Relaxed point defects in BaZn2As2 (Pnma)

Each is one defect in a periodic cell, named by the atoms that it adds and removes. Nearby atoms may have rearranged, and its site needn't be the most stable one. Unless it was free, the lattice is the bulk crystal's, which may come from another functional.

One As vacancy (As23Ba12Zn24, charge +3), loosely relaxed in r2SCAN:
59
Lattice="-10.0329 0 0 0 0 -10.8733 0 -12.7386 0" pbc="T T T"
As -6.531 -7.394 -10.466
As -6.525 -3.217 -10.464
Zn -9.042 -7.406 -10.354
Zn -9.037 -3.214 -10.351
Zn -9.424 -11.686 -10.282
Zn -5.448 -5.311 -9.58
Zn -5.301 -9.205 -9.474
Zn -5.306 -1.402 -9.478
As -9.75 -9.563 -9.146
As -9.785 -5.311 -9.142
As -9.75 -1.065 -9.14
Ba -2.454 -7.382 -8.986
Ba -2.446 -3.256 -8.99
Ba -2.646 -11.691 -8.92
Ba -7.582 -11.687 -7.313
Ba -7.566 -7.418 -7.309
Ba -7.569 -3.206 -7.306
As -4.804 -5.304 -7.18
As -4.816 -1.017 -7.151
As -4.817 -9.583 -7.146
Zn -0.483 -9.561 -6.709
Zn -0.463 -5.298 -6.706
Zn -0.477 -1.039 -6.705
Zn -4.021 -7.394 -6.008
Zn -4.023 -3.205 -6.011
Zn -4.019 -11.666 -5.943
As -1.505 -11.669 -5.861
As -1.489 -7.427 -5.905
As -1.488 -3.167 -5.905
As -8.538 -9.569 -4.979
As -8.555 -5.313 -4.986
As -8.532 -1.059 -4.976
Zn -6.021 -9.533 -4.853
Zn -6.015 -5.321 -4.898
Zn -6.015 -1.097 -4.86
Zn -9.553 -11.684 -4.182
Zn -9.556 -7.435 -4.159
Zn -9.563 -3.189 -4.158
As -5.262 -11.682 -3.666
As -5.229 -7.429 -3.727
As -5.233 -3.201 -3.726
Ba -2.467 -9.487 -3.586
Ba -2.48 -5.295 -3.566
Ba -2.459 -1.114 -3.59
Ba -7.493 -9.532 -1.876
Ba -7.508 -5.305 -1.923
Ba -7.49 -1.073 -1.884
As -0.197 -11.672 -1.727
As -0.262 -7.447 -1.721
As -0.261 -3.162 -1.717
Zn -4.24 -11.68 -1.452
Zn -4.552 -7.401 -1.317
Zn -4.548 -3.226 -1.319
Zn -1.005 -5.307 -0.554
Zn -1.034 -9.567 -0.539
Zn -1.034 -1.044 -0.537
As -3.631 -9.57 -0.41
As -3.53 -5.316 -0.441
As -3.627 -1.055 -0.413

One As vacancy (As23Ba12Zn24, charge -3), loosely relaxed in r2SCAN:
59
Lattice="-10.0329 0 0 0 0 -10.8733 0 -12.7386 0" pbc="T T T"
Zn -6.496 -11.655 -10.477
Zn -8.94 -11.51 -10.376
As -6.513 -7.379 -10.444
As -6.465 -3.086 -10.41
Zn -9.015 -7.361 -10.345
Zn -9.011 -3.125 -10.312
Zn -5.566 -5.266 -9.622
Zn -5.514 -0.895 -9.487
As -9.866 -9.465 -9.121
As -9.795 -5.257 -9.112
As -9.787 -1.01 -9.123
Ba -2.65 -11.618 -8.993
Ba -2.661 -7.488 -8.976
Ba -2.561 -3.146 -8.954
Ba -7.548 -11.66 -7.398
Ba -7.478 -7.477 -7.381
Ba -7.513 -3.131 -7.319
As -4.837 -9.564 -7.185
As -4.78 -5.293 -7.165
As -4.733 -1.09 -7.092
Zn -0.482 -9.512 -6.696
Zn -0.48 -5.292 -6.695
Zn -0.49 -1.051 -6.722
Zn -4.026 -11.623 -5.961
As -1.476 -11.66 -5.896
Zn -4.054 -7.478 -5.942
Zn -3.994 -3.176 -5.914
As -1.513 -7.396 -5.849
As -1.468 -3.179 -5.826
As -8.489 -9.519 -5.006
As -8.475 -5.283 -5.013
As -8.481 -1.033 -4.976
Zn -5.925 -9.561 -4.9
Zn -5.954 -5.306 -4.869
Zn -5.956 -1.028 -4.841
Zn -9.521 -11.642 -4.177
Zn -9.497 -7.398 -4.162
Zn -9.487 -3.159 -4.142
As -5.166 -11.666 -3.686
As -5.208 -7.402 -3.634
As -5.2 -3.177 -3.639
Ba -2.479 -9.565 -3.535
Ba -2.47 -5.303 -3.499
Ba -2.469 -1.001 -3.516
Ba -7.43 -9.49 -1.874
Ba -7.447 -5.218 -1.86
As -0.249 -11.639 -1.794
As -0.196 -7.368 -1.755
Ba -7.44 -0.881 -1.804
As -0.18 -3.15 -1.729
Zn -4.674 -11.592 -1.197
Zn -4.537 -7.466 -1.18
Zn -4.479 -3.144 -1.214
Zn -0.992 -9.52 -0.576
As -3.456 -9.552 -0.453
Zn -0.966 -5.274 -0.51
Zn -0.961 -1.012 -0.52
As -3.492 -5.297 -0.394
As -3.471 -1.017 -0.417

One As vacancy (As23Ba12Zn24, charge +1), loosely relaxed in r2SCAN:
59
Lattice="-10.0329 0 0 0 0 -10.8733 0 -12.7386 0" pbc="T T T"
As -6.559 -11.672 -10.471
As -6.521 -7.42 -10.45
As -6.517 -3.188 -10.456
Zn -9.095 -11.702 -10.341
Zn -9.049 -7.444 -10.334
Zn -9.042 -3.198 -10.337
Zn -5.52 -9.542 -9.622
Zn -5.509 -5.302 -9.584
Zn -5.515 -1.063 -9.64
As -9.811 -5.324 -9.153
As -9.829 -9.585 -9.128
As -9.823 -1.078 -9.117
Ba -2.532 -7.429 -8.998
Ba -2.533 -3.202 -8.994
Ba -2.59 -11.701 -8.89
Ba -7.534 -11.689 -7.352
Ba -7.566 -7.425 -7.341
Ba -7.554 -3.18 -7.338
As -4.762 -9.564 -7.215
As -4.775 -5.311 -7.167
As -4.777 -1.061 -7.236
Zn -0.512 -9.587 -6.691
Zn -0.465 -5.305 -6.723
Zn -0.498 -1.024 -6.684
Zn -4.016 -7.445 -6.004
Zn -4.017 -3.164 -6.007
As -1.468 -7.435 -5.887
As -1.465 -3.179 -5.891
As -1.599 -11.678 -5.809
Zn -4.272 -11.692 -5.749
As -8.472 -9.588 -4.998
Zn -5.936 -9.602 -4.976
As -8.518 -5.307 -5
As -8.465 -1.029 -4.994
Zn -5.92 -0.993 -4.963
Zn -6.002 -5.295 -4.911
Zn -9.564 -11.684 -4.194
Zn -9.527 -7.445 -4.177
Zn -9.514 -3.17 -4.175
As -5.218 -7.478 -3.721
As -5.213 -3.128 -3.724
Ba -2.464 -5.305 -3.571
Ba -2.443 -9.528 -3.544
Ba -2.43 -1.097 -3.545
Ba -7.525 -9.524 -1.892
Ba -7.49 -5.298 -1.899
Ba -7.51 -1.081 -1.899
As -0.234 -11.664 -1.759
As -0.235 -7.424 -1.745
As -0.222 -3.156 -1.746
Zn -4.537 -7.428 -1.298
Zn -4.534 -3.211 -1.302
Zn -4.515 -11.688 -1.027
Zn -0.996 -5.293 -0.55
As -3.522 -9.558 -0.458
Zn -0.994 -9.58 -0.531
As -3.513 -1.077 -0.471
Zn -0.985 -1.028 -0.527
As -3.528 -5.316 -0.442

One As vacancy (As23Ba12Zn24, charge -1), loosely relaxed in r2SCAN:
59
Lattice="-10.0329 0 0 0 0 -10.8733 0 -12.7386 0" pbc="T T T"
As -6.533 -11.67 -10.462
As -6.554 -7.381 -10.509
Zn -9.067 -7.453 -10.359
As -6.498 -3.17 -10.416
Zn -9.047 -11.672 -10.324
Zn -9.033 -3.185 -10.291
Zn -5.497 -9.499 -9.74
Zn -5.51 -5.302 -9.586
Zn -5.493 -1.031 -9.595
As -9.843 -9.575 -9.134
As -9.791 -5.324 -9.136
As -9.797 -1.057 -9.079
Ba -2.526 -7.497 -9.033
Ba -2.528 -3.23 -8.952
Ba -2.654 -11.695 -8.943
Ba -7.477 -11.65 -7.354
As -4.775 -9.458 -7.398
Ba -7.529 -7.45 -7.362
Ba -7.517 -3.131 -7.279
As -4.785 -5.272 -7.167
As -4.817 -1.009 -7.124
Zn -0.484 -9.592 -6.676
Zn -0.476 -5.321 -6.713
Zn -0.516 -1.012 -6.665
Zn -4.051 -7.439 -6.051
Zn -4.036 -3.126 -5.961
As -1.5 -7.445 -5.892
As -1.464 -3.181 -5.852
As -1.632 -11.673 -5.831
Zn -4.296 -11.545 -5.808
Zn -5.824 -9.725 -4.977
As -8.45 -9.575 -5.016
As -8.518 -5.307 -5.006
Zn -5.98 -5.322 -4.89
As -8.443 -0.983 -4.946
Zn -5.861 -0.787 -4.667
Zn -9.587 -11.646 -4.192
Zn -9.526 -7.46 -4.194
Zn -9.49 -3.148 -4.154
As -5.237 -7.494 -3.744
As -5.223 -3.161 -3.685
Ba -2.547 -9.573 -3.575
Ba -2.481 -5.325 -3.555
Ba -2.473 -1.075 -3.474
Ba -7.454 -9.565 -1.926
Ba -7.47 -5.266 -1.912
As -0.246 -7.454 -1.764
Ba -7.521 -1.072 -1.811
As -0.233 -11.676 -1.742
As -0.218 -3.182 -1.72
Zn -4.656 -11.888 -1.524
Zn -4.509 -7.476 -1.311
Zn -4.485 -3.218 -1.268
Zn -1.042 -9.602 -0.562
As -3.575 -9.666 -0.549
Zn -0.983 -5.327 -0.537
Zn -0.985 -1.052 -0.472
As -3.517 -5.365 -0.422
As -3.49 -1.127 -0.361

One As vacancy (As23Ba12Zn24, charge +2, atomic moments summing to 0.3 μB), loosely relaxed in r2SCAN:
59
Lattice="-10.0329 0 0 0 0 -10.8733 0 -12.7386 0" pbc="T T T"
As -6.533 -7.418 -10.45
As -6.523 -3.196 -10.455
Zn -9.218 -11.681 -10.299
Zn -9.049 -7.423 -10.337
Zn -9.044 -3.207 -10.34
Zn -5.482 -5.312 -9.578
Zn -5.382 -9.363 -9.53
Zn -5.376 -1.255 -9.535
As -9.784 -9.564 -9.145
As -9.799 -5.313 -9.143
As -9.78 -1.062 -9.146
Ba -2.491 -7.396 -8.987
Ba -2.483 -3.243 -8.993
Ba -2.595 -11.688 -8.941
Ba -7.562 -11.677 -7.363
Ba -7.565 -7.424 -7.315
Ba -7.566 -3.205 -7.315
As -4.814 -9.581 -7.159
As -4.809 -5.303 -7.177
As -4.812 -1.019 -7.164
Zn -0.484 -9.562 -6.71
Zn -0.479 -5.301 -6.712
Zn -0.478 -1.038 -6.708
Zn -4.025 -11.667 -5.961
Zn -4.023 -7.401 -6.001
Zn -4.021 -3.193 -6.004
As -1.504 -11.671 -5.854
As -1.496 -7.43 -5.901
As -1.491 -3.169 -5.9
As -8.534 -9.569 -4.981
As -8.553 -5.313 -4.99
As -8.53 -1.051 -4.98
Zn -6.017 -9.546 -4.86
Zn -6.016 -5.317 -4.891
Zn -6.015 -1.086 -4.862
Zn -9.548 -11.68 -4.159
Zn -9.549 -7.439 -4.155
Zn -9.552 -3.181 -4.156
As -5.257 -11.682 -3.669
As -5.227 -7.432 -3.721
As -5.227 -3.195 -3.722
Ba -2.46 -9.502 -3.577
Ba -2.466 -5.301 -3.564
Ba -2.458 -1.094 -3.578
Ba -7.506 -5.307 -1.904
Ba -7.486 -9.567 -1.841
Ba -7.496 -1.036 -1.848
As -0.204 -11.673 -1.715
As -0.253 -7.447 -1.722
As -0.258 -3.163 -1.721
Zn -4.281 -11.68 -1.429
Zn -4.556 -7.41 -1.304
Zn -4.553 -3.217 -1.306
Zn -1.019 -9.575 -0.531
Zn -1.004 -5.309 -0.55
Zn -1.019 -1.035 -0.529
As -3.606 -9.573 -0.421
As -3.538 -5.316 -0.436
As -3.602 -1.052 -0.424

One As vacancy (As23Ba12Zn24, charge -2, atomic moments summing to 0.4 μB), relaxed in r2SCAN:
59
Lattice="-10.0329 0 0 0 0 -10.8733 0 -12.7386 0" pbc="T T T"
As -6.557 -7.428 -10.509
As -6.506 -3.197 -10.456
As -6.544 -11.719 -10.43
Zn -9.077 -7.469 -10.375
Zn -9.045 -11.757 -10.326
Zn -9.026 -3.209 -10.318
Zn -5.527 -9.554 -9.685
Zn -5.521 -5.331 -9.611
Zn -5.438 -1.09 -9.611
As -9.823 -9.607 -9.167
As -9.807 -5.35 -9.143
As -9.823 -1.117 -9.107
Ba -2.599 -11.768 -9.006
Ba -2.539 -7.526 -9.013
Ba -2.56 -3.238 -8.961
Ba -7.568 -7.452 -7.372
Ba -7.491 -11.746 -7.282
As -4.814 -9.514 -7.316
Ba -7.491 -3.146 -7.265
As -4.814 -5.307 -7.192
As -4.794 -1.048 -7.228
Zn -0.493 -9.599 -6.734
Zn -0.492 -5.326 -6.716
Zn -0.482 -1.064 -6.628
Zn -4.179 -11.662 -5.971
Zn -4.07 -7.454 -6.04
Zn -4.116 -3.106 -5.96
As -1.602 -11.676 -5.912
As -1.525 -7.463 -5.902
As -1.547 -3.223 -5.88
Zn -5.975 -9.662 -4.984
As -8.549 -9.587 -5.035
As -8.531 -5.32 -5.022
As -8.545 -1.048 -5.005
Zn -5.969 -5.342 -4.875
Zn -9.623 -11.724 -4.206
Zn -9.55 -7.456 -4.204
Zn -9.572 -3.159 -4.197
Zn -5.212 -11.646 -3.722
As -5.25 -7.525 -3.744
As -5.245 -3.242 -3.692
Ba -2.5 -9.589 -3.581
Ba -2.5 -5.347 -3.56
Ba -2.509 -1.115 -3.574
Ba -7.421 -1.128 -1.996
Ba -7.51 -9.59 -1.906
Ba -7.493 -5.301 -1.925
As -0.23 -11.706 -1.755
As -0.261 -7.465 -1.78
As -0.213 -3.217 -1.746
Zn -4.657 -11.843 -1.367
Zn -4.531 -7.522 -1.308
Zn -4.482 -3.294 -1.322
Zn -1.025 -9.621 -0.565
As -3.553 -9.668 -0.499
Zn -0.993 -5.341 -0.543
As -3.486 -1.175 -0.458
Zn -0.98 -1.103 -0.545
As -3.512 -5.417 -0.42

One Ba vacancy (As24Ba11Zn24, charge -2), relaxed in r2SCAN:
59
Lattice="-10.0329 0 0 0 0 -10.8733 0 -12.7386 0" pbc="T T T"
As -6.519 -7.43 -10.452
As -6.521 -3.163 -10.451
As -6.495 -11.671 -10.398
Zn -9.052 -7.443 -10.337
Zn -9.053 -3.186 -10.335
Zn -8.934 -11.694 -10.058
Zn -5.532 -5.297 -9.587
Zn -5.533 -9.58 -9.548
Zn -5.535 -1.022 -9.54
As -9.851 -9.555 -9.16
As -9.81 -5.32 -9.136
As -9.856 -1.092 -9.15
Ba -2.556 -11.694 -8.991
Ba -2.551 -7.461 -8.985
Ba -2.553 -3.188 -8.983
Ba -7.559 -7.559 -7.329
Ba -7.559 -3.062 -7.331
As -4.771 -9.521 -7.179
As -4.802 -5.3 -7.18
As -4.769 -1.077 -7.171
Zn -0.407 -9.617 -6.716
Zn -0.482 -5.31 -6.704
Zn -0.411 -1.007 -6.708
Zn -4.08 -11.663 -6.018
Zn -4.004 -7.426 -5.996
Zn -4.006 -3.17 -5.995
As -1.541 -11.679 -5.889
As -1.471 -7.446 -5.885
As -1.476 -3.176 -5.881
Zn -6.051 -9.661 -4.974
As -8.535 -9.592 -5.006
As -8.508 -5.308 -5.015
As -8.533 -1.031 -5.007
Zn -6.05 -0.971 -4.965
Zn -5.989 -5.316 -4.891
Zn -9.566 -11.682 -4.173
Zn -9.499 -7.464 -4.17
Zn -9.498 -3.157 -4.17
As -5.226 -11.681 -3.696
As -5.237 -7.463 -3.719
As -5.234 -3.164 -3.718
Ba -2.473 -9.562 -3.567
Ba -2.47 -5.309 -3.557
Ba -2.471 -1.041 -3.565
Ba -7.496 -9.579 -1.891
Ba -7.477 -5.291 -1.901
Ba -7.501 -0.997 -1.891
As -0.23 -7.408 -1.75
As -0.188 -11.662 -1.714
As -0.23 -3.175 -1.749
Zn -4.586 -11.693 -1.271
Zn -4.526 -7.449 -1.298
Zn -4.529 -3.189 -1.298
Zn -1.002 -9.563 -0.544
Zn -0.993 -5.296 -0.54
Zn -1.002 -1.035 -0.541
As -3.531 -9.572 -0.447
As -3.527 -5.318 -0.43
As -3.529 -1.073 -0.444

One Zn vacancy (As24Ba12Zn23, charge -2), loosely relaxed in r2SCAN:
59
Lattice="-10.0329 0 0 0 0 -10.8733 0 -12.7386 0" pbc="T T T"
As -6.44 -11.673 -10.47
As -6.505 -7.422 -10.44
As -6.507 -3.174 -10.443
Zn -9.071 -7.444 -10.296
Zn -9.066 -3.208 -10.294
Zn -5.456 -9.581 -9.621
Zn -5.501 -5.298 -9.587
Zn -5.454 -1.028 -9.62
As -9.805 -9.513 -9.12
As -9.794 -5.328 -9.114
As -9.799 -1.143 -9.118
Ba -2.446 -11.696 -9.028
Ba -2.525 -7.463 -8.965
Ba -2.525 -3.184 -8.965
Ba -7.74 -11.683 -7.582
Ba -7.564 -7.459 -7.335
Ba -7.563 -3.156 -7.335
As -4.828 -9.549 -7.18
As -4.804 -5.299 -7.169
As -4.83 -1.05 -7.176
Zn -0.523 -9.51 -6.742
Zn -0.492 -5.309 -6.69
Zn -0.525 -1.107 -6.739
Zn -4.048 -11.666 -6.021
Zn -4.047 -7.437 -5.983
Zn -4.054 -3.159 -5.978
As -1.523 -11.679 -5.936
As -1.527 -7.413 -5.839
As -1.534 -3.207 -5.841
As -8.54 -9.561 -5.011
As -8.524 -5.304 -4.999
As -8.542 -1.05 -5.009
Zn -6.031 -9.597 -4.879
Zn -5.998 -5.313 -4.885
Zn -6.033 -1.025 -4.873
Zn -9.611 -11.674 -4.198
Zn -9.535 -7.437 -4.156
Zn -9.536 -3.175 -4.156
As -5.205 -11.679 -3.686
As -5.242 -7.444 -3.692
As -5.248 -3.179 -3.691
Ba -2.446 -9.581 -3.544
Ba -2.476 -5.31 -3.527
Ba -2.446 -1.026 -3.541
Ba -7.483 -5.294 -1.875
As -0.255 -11.664 -1.82
Ba -7.566 -9.61 -1.811
Ba -7.566 -0.961 -1.804
As -0.218 -7.41 -1.74
As -0.212 -3.178 -1.738
Zn -4.523 -7.456 -1.272
Zn -4.526 -3.182 -1.276
Zn -4.531 -11.689 -1.223
Zn -0.903 -9.606 -0.516
Zn -0.97 -5.3 -0.53
Zn -0.893 -0.995 -0.511
As -3.444 -9.549 -0.439
As -3.507 -5.319 -0.419
As -3.443 -1.092 -0.44

One interstitial As atom (As25Ba12Zn24, charge +1), loosely relaxed in r2SCAN:
61
Lattice="-10.0329 0 0 0 0 -10.8733 0 -12.7386 0" pbc="T T T"
As -6.533 -7.423 -10.459
As -6.445 -11.555 -10.436
Zn -9.108 -11.546 -10.405
Zn -9.107 -3.335 -10.414
As -6.465 -3.308 -10.447
Zn -9.051 -7.435 -10.344
As -7.809 -1.064 -9.783
Zn -5.453 -9.445 -9.553
Zn -5.475 -5.404 -9.549
Zn -5.251 -1.053 -9.525
As -9.82 -9.54 -9.134
As -9.837 -5.351 -9.133
As -0.144 -1.062 -9.123
Ba -2.595 -11.621 -8.976
Ba -2.522 -7.452 -8.988
Ba -2.59 -3.255 -8.977
Ba -7.488 -11.635 -7.286
Ba -7.582 -7.45 -7.324
Ba -7.493 -3.226 -7.295
As -4.775 -9.525 -7.157
As -4.776 -5.326 -7.166
As -4.684 -1.063 -7.137
Zn -0.471 -9.546 -6.708
Zn -0.475 -5.305 -6.706
Zn -0.516 -1.045 -6.659
Zn -3.989 -11.638 -5.973
Zn -3.999 -7.419 -5.981
Zn -3.982 -3.216 -5.973
As -1.489 -11.645 -5.869
As -1.481 -7.424 -5.884
As -1.48 -3.2 -5.875
As -8.537 -1.064 -5.065
As -8.528 -9.544 -4.998
As -8.525 -5.326 -5.005
Zn -5.991 -1.07 -4.955
Zn -6.005 -9.523 -4.896
Zn -6.005 -5.347 -4.9
Zn -9.542 -11.669 -4.186
Zn -9.547 -7.434 -4.161
Zn -9.534 -3.2 -4.186
As -5.243 -11.668 -3.748
As -5.213 -7.431 -3.706
As -5.239 -3.199 -3.748
Ba -2.46 -9.547 -3.558
Ba -2.468 -5.308 -3.559
Ba -2.485 -1.048 -3.615
Ba -7.41 -1.041 -2.049
Ba -7.489 -9.525 -1.937
Ba -7.492 -5.32 -1.935
As -0.233 -11.652 -1.755
As -0.237 -3.154 -1.758
As -0.248 -7.405 -1.733
Zn -4.505 -11.676 -1.365
Zn -4.514 -3.201 -1.361
Zn -4.546 -7.431 -1.295
Zn -1.021 -5.294 -0.557
Zn -1.062 -1.037 -0.629
Zn -1.017 -9.527 -0.543
As -3.562 -1.071 -0.501
As -3.559 -9.559 -0.448
As -3.553 -5.314 -0.439

One interstitial As atom (As25Ba12Zn24, charge -1), loosely relaxed in r2SCAN:
61
Lattice="-10.0329 0 0 0 0 -10.8733 0 -12.7386 0" pbc="T T T"
As -6.49 -7.389 -10.466
Zn -8.864 -3.578 -10.454
As -6.318 -3.383 -10.53
Zn -9.016 -11.553 -10.386
As -6.43 -11.546 -10.438
Zn -9.016 -7.424 -10.317
Zn -5.5 -9.439 -9.611
Zn -5.36 -5.399 -9.573
As -8.351 -1.461 -9.584
Zn -5.647 -1.099 -9.549
As -9.758 -9.49 -9.121
As -9.783 -5.383 -9.083
Ba -2.47 -7.452 -8.974
Ba -2.457 -3.148 -9.011
As -0.393 -0.484 -8.977
Ba -2.933 -11.592 -8.941
Ba -7.589 -11.75 -7.374
Ba -7.568 -7.473 -7.334
Ba -7.45 -3.294 -7.265
As -4.718 -5.343 -7.167
As -4.842 -9.519 -7.149
As -4.779 -1.076 -7.143
Zn -0.491 -9.582 -6.717
Zn -0.458 -5.313 -6.666
Zn -0.565 -1.002 -6.595
Zn -3.984 -7.447 -5.975
Zn -3.969 -3.203 -5.984
Zn -4.077 -11.645 -5.896
As -1.471 -7.441 -5.859
As -1.467 -3.19 -5.858
As -1.571 -11.618 -5.78
As -8.522 -9.595 -4.998
As -8.503 -5.355 -4.983
As -8.532 -1.091 -4.995
Zn -6.014 -9.575 -4.883
Zn -5.945 -5.368 -4.909
Zn -6.006 -1.079 -4.894
Zn -9.51 -7.475 -4.161
Zn -9.54 -11.701 -4.138
Zn -9.517 -3.212 -4.125
As -5.271 -11.682 -3.668
As -5.188 -7.459 -3.69
As -5.199 -3.22 -3.735
Ba -2.443 -9.526 -3.495
Ba -2.415 -5.317 -3.529
Ba -2.482 -1.056 -3.527
Ba -7.4 -5.365 -1.972
Ba -7.456 -9.544 -1.896
Ba -7.428 -1.078 -1.855
As -0.204 -11.678 -1.724
As -0.159 -7.458 -1.74
As -0.205 -3.184 -1.695
Zn -4.503 -11.644 -1.296
Zn -4.47 -7.407 -1.268
Zn -4.46 -3.239 -1.331
Zn -0.956 -9.568 -0.488
Zn -0.897 -5.356 -0.542
As -3.598 -1.072 -0.467
Zn -1.066 -1.002 -0.521
As -3.47 -9.519 -0.439
As -3.39 -5.33 -0.428

One interstitial Ba atom (As24Ba13Zn24, charge +2), loosely relaxed in r2SCAN:
61
Lattice="-10.0329 0 0 0 0 -10.8733 0 -12.7386 0" pbc="T T T"
As -6.511 -7.427 -10.525
As -6.473 -11.636 -10.434
Zn -8.988 -7.421 -10.434
As -6.488 -3.201 -10.433
Zn -8.985 -11.613 -10.346
Zn -9.011 -3.237 -10.346
Zn -5.516 -9.509 -9.64
Zn -5.557 -5.342 -9.642
Zn -5.622 -1.051 -9.523
Ba -2.398 -11.117 -9.377
Ba -2.465 -3.763 -9.326
As -9.743 -9.487 -9.194
As -9.77 -5.382 -9.2
As -9.613 -1.061 -9.117
Ba -2.564 -7.457 -9.02
Ba -2.578 -1.078 -7.882
Ba -7.557 -7.439 -7.364
Ba -7.638 -11.623 -7.336
Ba -7.642 -3.246 -7.337
As -4.807 -9.548 -7.231
As -4.818 -5.316 -7.236
As -5.328 -1.064 -6.971
Zn -0.467 -9.521 -6.75
Zn -0.47 -5.343 -6.753
Zn -0.072 -1.06 -6.461
Zn -4.04 -7.428 -6.054
As -1.525 -11.673 -5.955
Zn -4.152 -11.641 -5.991
Zn -4.152 -3.221 -5.998
As -1.519 -7.431 -5.942
As -1.521 -3.191 -5.947
As -8.576 -9.58 -5.019
As -8.577 -5.292 -5.022
Zn -6.045 -9.587 -4.931
Zn -6.05 -5.291 -4.934
As -8.537 -1.061 -4.717
Zn -6.092 -1.076 -4.629
Zn -9.552 -7.437 -4.268
Zn -9.583 -11.653 -4.077
Zn -9.578 -3.212 -4.081
As -5.306 -7.436 -3.846
As -5.221 -11.681 -3.662
As -5.217 -3.201 -3.664
Ba -2.501 -9.534 -3.644
Ba -2.503 -5.321 -3.643
Ba -2.476 -1.062 -3.462
Ba -7.481 -9.558 -1.935
As -0.144 -7.407 -1.867
Ba -7.484 -5.269 -1.933
As -0.289 -11.64 -1.67
As -0.296 -3.197 -1.679
Ba -7.555 -1.045 -1.701
Zn -4.662 -7.442 -1.481
Zn -4.533 -11.661 -1.252
Zn -4.535 -3.216 -1.248
Zn -0.948 -9.39 -0.712
Zn -0.969 -5.435 -0.694
As -3.561 -9.421 -0.607
As -3.562 -5.466 -0.603
Zn -0.995 -1.065 -0.416
As -3.521 -1.073 -0.26

One interstitial Ba atom (As24Ba13Zn24, charge +1, atomic moments summing to 0.4 μB), loosely relaxed in r2SCAN:
61
Lattice="-10.0329 0 0 0 0 -10.8733 0 -12.7386 0" pbc="T T T"
As -6.509 -7.423 -10.528
As -6.466 -11.635 -10.425
Zn -8.99 -7.439 -10.428
As -6.481 -3.206 -10.433
Zn -8.99 -11.627 -10.339
Zn -9.01 -3.263 -10.342
Zn -5.511 -9.503 -9.64
Zn -5.546 -5.34 -9.64
Zn -5.625 -1.054 -9.523
Ba -2.396 -11.109 -9.357
Ba -2.438 -3.757 -9.308
As -9.73 -9.491 -9.195
As -9.758 -5.397 -9.198
As -9.631 -1.085 -9.123
Ba -2.562 -7.458 -9.004
Ba -2.614 -1.016 -7.882
Ba -7.547 -7.446 -7.371
Ba -7.638 -11.631 -7.344
Ba -7.654 -3.243 -7.342
As -4.798 -9.545 -7.235
As -4.818 -5.323 -7.233
As -5.346 -1.088 -6.968
Zn -0.477 -9.514 -6.752
Zn -0.478 -5.33 -6.751
Zn -0.095 -1.059 -6.46
Zn -4.044 -7.428 -6.057
As -1.521 -11.664 -5.951
Zn -4.145 -11.644 -6.031
Zn -4.155 -3.21 -6.028
As -1.534 -3.175 -5.973
As -1.517 -7.419 -5.942
As -8.577 -9.581 -5.018
As -8.578 -5.284 -5.024
Zn -6.036 -9.592 -4.931
Zn -6.046 -5.28 -4.931
As -8.545 -1.062 -4.701
Zn -6.095 -1.078 -4.623
Zn -9.543 -7.431 -4.274
Zn -9.614 -11.654 -4.085
Zn -9.603 -3.21 -4.084
As -5.307 -7.435 -3.843
As -5.201 -11.679 -3.671
As -5.203 -3.202 -3.669
Ba -2.487 -9.534 -3.638
Ba -2.5 -5.315 -3.639
Ba -2.457 -1.058 -3.469
Ba -7.482 -9.572 -1.934
As -0.137 -7.412 -1.87
Ba -7.491 -5.267 -1.931
As -0.28 -11.641 -1.664
As -0.299 -3.204 -1.671
Ba -7.573 -1.045 -1.687
Zn -4.656 -7.435 -1.474
Zn -4.52 -11.669 -1.249
Zn -4.52 -3.217 -1.249
Zn -0.942 -9.398 -0.703
Zn -0.966 -5.441 -0.698
As -3.559 -9.422 -0.609
As -3.552 -5.462 -0.597
Zn -1.017 -1.058 -0.413
As -3.529 -1.076 -0.273

One interstitial Zn atom (As24Ba12Zn25, charge +2), loosely relaxed in r2SCAN:
61
Lattice="-10.0329 0 0 0 0 -10.8733 0 -12.7386 0" pbc="T T T"
As -6.507 -11.692 -10.443
Zn -9.11 -11.563 -10.371
As -6.532 -7.425 -10.415
Zn -9.113 -3.307 -10.358
As -6.51 -3.148 -10.438
Zn -9.047 -7.436 -10.332
Zn -7.629 -1.049 -9.754
Zn -5.494 -9.504 -9.518
Zn -5.496 -5.346 -9.521
Zn -5.17 -1.051 -9.515
As -9.826 -9.543 -9.107
As -9.827 -5.347 -9.107
As -9.879 -1.085 -9.059
Ba -2.543 -7.447 -8.961
Ba -2.513 -11.642 -8.936
Ba -2.522 -3.259 -8.937
Ba -7.565 -7.431 -7.301
Ba -7.551 -11.581 -7.217
Ba -7.546 -3.284 -7.215
As -4.801 -9.548 -7.135
As -4.805 -5.304 -7.137
As -4.743 -1.056 -7.118
Zn -0.485 -9.535 -6.664
Zn -0.483 -5.312 -6.663
Zn -0.476 -1.056 -6.601
Zn -4.014 -11.648 -5.956
Zn -4.029 -7.419 -5.969
Zn -4.015 -3.201 -5.953
As -1.494 -11.666 -5.852
As -1.512 -7.425 -5.861
As -1.497 -3.184 -5.852
As -8.541 -9.533 -4.952
As -8.54 -5.328 -4.952
As -8.534 -1.058 -5.016
Zn -5.985 -1.06 -4.91
Zn -6.007 -9.526 -4.85
Zn -6.006 -5.343 -4.85
Zn -9.557 -11.664 -4.152
Zn -9.556 -3.195 -4.154
Zn -9.59 -7.431 -4.131
As -5.239 -11.678 -3.694
As -5.22 -7.432 -3.677
As -5.241 -3.182 -3.694
Ba -2.48 -1.052 -3.555
Ba -2.485 -9.537 -3.533
Ba -2.481 -5.312 -3.532
Ba -7.46 -1.044 -2.066
Ba -7.485 -9.513 -1.875
Ba -7.481 -5.317 -1.876
As -0.243 -11.647 -1.73
As -0.263 -7.413 -1.704
As -0.238 -3.178 -1.728
Zn -4.479 -11.713 -1.3
Zn -4.556 -7.444 -1.259
Zn -4.482 -3.16 -1.299
Zn -0.929 -1.044 -0.574
Zn -1.039 -9.524 -0.523
Zn -1.042 -5.31 -0.519
As -3.584 -9.577 -0.396
As -3.591 -5.304 -0.402
As -3.45 -1.069 -0.407
